Relaxed structures: Fr3K2AgSbP

In Fr3K2AgSbP, every K atom was replaced by Na, Rb or Cs. Each began in the structure of Fr3K2AgSbP, and the atoms and the lattice relaxed within its symmetry.

Fr3Na2AgSbP (R3m), relaxed in PBEsol (VASP):
{"group": "R3m", "cell": {"a": 5.936, "c": 27.454}, "sites": [["Ag", "3a", 0, 0, 0.508], ["Fr", "3a", 0, 0, 0.1351], ["Fr", "3a", 0, 0, 0.8632], ["Fr", "3a", 0, 0, 0.9975], ["Na", "3a", 0, 0, 0.2855], ["Na", "3a", 0, 0, 0.7069], ["P", "3a", 0, 0, 0.5956], ["Sb", "3a", 0, 0, 0.4082]]}

Fr3Rb2AgSbP (R3m), relaxed in PBEsol (VASP):
{"group": "R3m", "cell": {"a": 6.198, "c": 28.607}, "sites": [["Ag", "3a", 0, 0, 0.4916], ["Fr", "3a", 0, 0, 0.002], ["Fr", "3a", 0, 0, 0.1374], ["Fr", "3a", 0, 0, 0.8642], ["P", "3a", 0, 0, 0.4081], ["Rb", "3a", 0, 0, 0.289], ["Rb", "3a", 0, 0, 0.7209], ["Sb", "3a", 0, 0, 0.5869]]}

Fr3Cs2AgSbP (R3m), relaxed in PBEsol (VASP):
{"group": "R3m", "cell": {"a": 6.294, "c": 28.939}, "sites": [["Ag", "3a", 0, 0, 0.4916], ["Cs", "3a", 0, 0, 0.2884], ["Cs", "3a", 0, 0, 0.7218], ["Fr", "3a", 0, 0, 0.0019], ["Fr", "3a", 0, 0, 0.1374], ["Fr", "3a", 0, 0, 0.8642], ["P", "3a", 0, 0, 0.4093], ["Sb", "3a", 0, 0, 0.5854]]}

Fr3Rb2AgSbP (R3m), held on the lattice of Fr3K2AgSbP, relaxed in r2SCAN (VASP):
{"group": "R3m", "cell": {"a": 6.224, "c": 28.615}, "sites": [["Ag", "3a", 0, 0, 0.4918], ["Fr", "3a", 0, 0, 0.0019], ["Fr", "3a", 0, 0, 0.1376], ["Fr", "3a", 0, 0, 0.8635], ["P", "3a", 0, 0, 0.408], ["Rb", "3a", 0, 0, 0.2891], ["Rb", "3a", 0, 0, 0.7207], ["Sb", "3a", 0, 0, 0.5874]]}

Fr3Rb2AgSbP (R3m), held on the lattice of Fr3K2AgSbP, relaxed in PBEsol (VASP):
{"group": "R3m", "cell": {"a": 6.115, "c": 28.277}, "sites": [["Ag", "3a", 0, 0, 0.5083], ["Fr", "3a", 0, 0, 0.136], ["Fr", "3a", 0, 0, 0.8628], ["Fr", "3a", 0, 0, 0.998], ["P", "3a", 0, 0, 0.5925], ["Rb", "3a", 0, 0, 0.2786], ["Rb", "3a", 0, 0, 0.7115], ["Sb", "3a", 0, 0, 0.4123]]}
